Relaxed crystal structures

BaRh (R-3m), relaxed in r2SCAN:
{"group": "R-3m", "cell": {"a": 4.413, "c": 25.964}, "sites": [["Ba", "6c", 0, 0, 0.0798], ["Rh", "6c", 0, 0, 0.3333]]}

Ba2PdRhN2 (Pmmm), relaxed in r2SCAN:
{"group": "Pmmm", "cell": {"a": 3.795, "b": 3.918, "c": 8.399}, "sites": [["Ba", "2q", 0, 0, 0.2483], ["Rh", "1f", 0.5, 0.5, 0], ["N", "1e", 0, 0.5, 0], ["Pd", "1h", 0.5, 0.5, 0.5], ["N", "1d", 0.5, 0, 0.5]]}

Ba2NiRhN2 (Pmmm), relaxed in r2SCAN:
{"group": "Pmmm", "cell": {"a": 3.818, "b": 3.579, "c": 8.571}, "sites": [["Ba", "2q", 0, 0, 0.2519], ["Rh", "1f", 0.5, 0.5, 0], ["N", "1e", 0, 0.5, 0], ["Ni", "1h", 0.5, 0.5, 0.5], ["N", "1d", 0.5, 0, 0.5]]}

Ba2PtRhN2 (Pmmm), relaxed in r2SCAN:
{"group": "Pmmm", "cell": {"a": 3.819, "b": 3.83, "c": 8.523}, "sites": [["Ba", "2q", 0, 0, 0.2441], ["Rh", "1f", 0.5, 0.5, 0], ["N", "1e", 0, 0.5, 0], ["Pt", "1h", 0.5, 0.5, 0.5], ["N", "1d", 0.5, 0, 0.5]]}

Ba2PtIrN2 (Pmmm), relaxed in r2SCAN:
{"group": "Pmmm", "cell": {"a": 3.785, "b": 3.844, "c": 8.589}, "sites": [["Ba", "2q", 0, 0, 0.2461], ["Ir", "1f", 0.5, 0.5, 0], ["N", "1e", 0, 0.5, 0], ["Pt", "1h", 0.5, 0.5, 0.5], ["N", "1d", 0.5, 0, 0.5]]}

Ba2PtIrN2 (P42/mnm), relaxed in r2SCAN:
{"group": "P4_2/mnm", "cell": {"a": 5.389, "c": 8.647}, "sites": [["Ba", "4d", 0, 0.5, 0.25], ["Ir", "2a", 0, 0, 0], ["Pt", "2b", 0, 0, 0.5], ["N", "4f", 0.2439, 0.2439, 0]]}

Ba2PtIrN2 (P42/mmc), relaxed in r2SCAN:
{"group": "P4_2/mmc", "cell": {"a": 7.625, "c": 8.634}, "sites": [["Ba", "8n", 0.2486, 0.2486, 0.25], ["Ir", "2a", 0, 0, 0], ["Ir", "2c", 0, 0.5, 0], ["Pt", "2b", 0.5, 0.5, 0], ["Pt", "2d", 0, 0.5, 0.5], ["N", "4j", 0.2435, 0, 0], ["N", "4m", 0.2431, 0.5, 0]]}

Ba2PtIrN2 (C2/m), relaxed in r2SCAN:
{"group": "C2/m", "cell": {"a": 9.344, "b": 5.584, "c": 5.306, "beta": 89.33}, "sites": [["Ba", "4i", 0.6869, 0, 0.2546], ["Ir", "2a", 0, 0, 0], ["Pt", "2c", 0, 0, 0.5], ["N", "4i", 0.1571, 0, 0.2263]]}

Ba2PtIrN2 (P4/mmm), relaxed in r2SCAN:
{"group": "P4/mmm", "cell": {"a": 5.881, "c": 3.753}, "sites": [["Ba", "2e", 0, 0.5, 0.5], ["Ir", "1a", 0, 0, 0], ["Pt", "1c", 0.5, 0.5, 0], ["N", "1b", 0, 0, 0.5], ["N", "1d", 0.5, 0.5, 0.5]]}

Ba2PtIrN2 (P4/mmm), relaxed in PBEsol:
{"group": "P4/mmm", "cell": {"a": 5.795, "c": 3.737}, "sites": [["Ba", "2e", 0, 0.5, 0.5], ["Ir", "1a", 0, 0, 0], ["Pt", "1c", 0.5, 0.5, 0], ["N", "1b", 0, 0, 0.5], ["N", "1d", 0.5, 0.5, 0.5]]}
